Relaxed structures: GaAs/Al0.0625Ga0.9375As0.125P0.625Sb0.25 on GaAs(001)

Each layer is strained to the substrate's lattice, and an alloy is one quasirandom cell.

Bulk Al0.0625Ga0.9375As0.125P0.625Sb0.25, strained in its (001) plane (1 Al, 2 As, 15 Ga, 10 P and 4 Sb atoms), relaxed in r2SCAN+rVV10:
32
Lattice="7.9917 0 0 0 7.9917 0 0 0 11.2193" pbc="T T T"
Ga 0.092 7.991 0.545
Ga 3.918 7.971 0.52
Al 0.165 4.004 0.591
Ga 3.858 4.021 0.593
P 2.016 4.033 2.044
As 2.02 7.963 2.046
Sb 5.99 4.027 2.064
Sb 5.984 7.953 2.069
Ga 2.065 2.067 3.341
Ga 2.005 5.926 3.509
Ga 5.868 1.995 3.603
Ga 5.996 5.985 3.748
Sb 0.049 2.017 4.952
As 3.891 2.029 4.965
P 0.065 5.948 4.969
P 3.935 5.962 4.96
Ga 0.169 7.848 6.345
Ga 3.836 7.939 6.271
Ga 3.963 4.05 6.405
Ga 0.016 4.11 6.473
Sb 5.982 7.976 7.738
P 2.006 4.025 7.768
P 5.978 4.035 7.771
P 2.021 7.959 7.765
Ga 2.005 2.003 9.057
Ga 2.017 5.988 9.095
Ga 5.997 2.134 9.199
Ga 5.983 5.879 9.24
P 0.063 2.026 10.462
P 3.946 2.031 10.466
P 0.06 5.973 10.468
P 3.943 5.965 10.465

A superlattice of the two layers (2 Al, 28 As, 46 Ga, 13 P and 7 Sb atoms), relaxed in r2SCAN:
96
Lattice="7.9917 0 0 0 7.9917 0 0 0 33.7831" pbc="T T T"
Ga 3.962 4.053 0.698
Ga 3.952 7.934 0.692
Ga 0.024 4.129 0.774
Ga 0.032 7.855 0.765
As 5.972 4.031 2.11
As 5.972 7.954 2.098
As 2.013 4.033 2.168
As 2.012 7.951 2.17
Ga 1.997 1.997 3.521
Ga 5.992 1.994 3.484
Ga 2.019 5.991 3.601
Ga 5.965 5.996 3.555
As 4.003 1.996 4.92
As 7.982 1.996 4.915
As 7.979 5.993 4.947
As 4.004 5.993 4.993
Ga 7.988 0.005 6.339
Ga 7.987 3.989 6.338
Ga 4 0.015 6.356
Ga 4 3.979 6.355
As 1.994 3.988 7.75
As 1.994 0.006 7.75
As 5.998 0.005 7.752
As 5.998 3.988 7.752
Ga 5.996 5.992 9.148
Ga 1.996 1.997 9.163
Ga 5.997 1.997 9.155
Ga 1.998 5.993 9.155
As 4.004 1.997 10.56
As 7.985 1.996 10.56
As 4.004 5.993 10.56
As 7.986 5.993 10.562
Ga 4.01 0.001 11.967
Ga 7.981 0.004 11.966
Ga 4.006 3.993 11.967
Ga 7.983 3.99 11.963
As 1.998 0.007 13.341
As 1.996 3.986 13.345
As 5.997 0.008 13.402
As 5.999 3.987 13.395
Ga 1.988 5.996 14.717
Ga 2.003 1.994 14.754
Ga 5.995 2.001 14.835
Ga 6.005 5.989 14.797
As 3.956 5.987 16.13
As 0.046 2.002 16.21
As 3.958 2.004 16.211
As 0.042 5.991 16.18
Al 0.148 4.009 17.609
Ga 3.888 4.041 17.588
Ga 3.908 7.95 17.56
Ga 0.102 7.98 17.601
P 2.028 4.042 19.027
Sb 5.989 4.036 19.089
Sb 5.979 7.941 19.092
As 2.024 7.954 19.087
Ga 2.07 2.079 20.341
Ga 2.007 5.916 20.525
Ga 5.86 1.992 20.606
Ga 5.994 5.987 20.773
Sb 0.047 2.02 21.94
As 3.889 2.031 21.967
P 0.067 5.945 21.975
P 3.933 5.96 21.972
Ga 0.169 7.852 23.334
Ga 3.835 7.94 23.271
Ga 3.962 4.047 23.401
Ga 0.014 4.106 23.464
Sb 5.985 7.979 24.728
P 2.003 4.022 24.75
P 5.978 4.034 24.753
P 2.017 7.963 24.752
Ga 2.003 2.006 26.036
Ga 2.012 5.986 26.065
Ga 5.996 2.14 26.179
Ga 5.983 5.875 26.218
P 0.065 2.032 27.433
P 3.942 2.037 27.435
P 0.064 5.968 27.437
P 3.938 5.96 27.429
Ga 0.093 0 28.713
Ga 3.92 7.972 28.685
Al 0.18 4.004 28.781
Ga 3.844 4.024 28.782
Sb 5.99 4.031 30.218
As 2.022 7.966 30.198
Sb 5.985 7.957 30.22
P 2.016 4.03 30.257
Ga 2.067 2.034 31.525
Ga 5.873 2.001 31.741
Ga 2.004 5.966 31.683
Ga 5.994 5.989 31.885
Sb 0.034 1.999 33.112
As 3.915 2 33.12
P 0.044 5.989 33.115
P 3.953 5.991 33.106
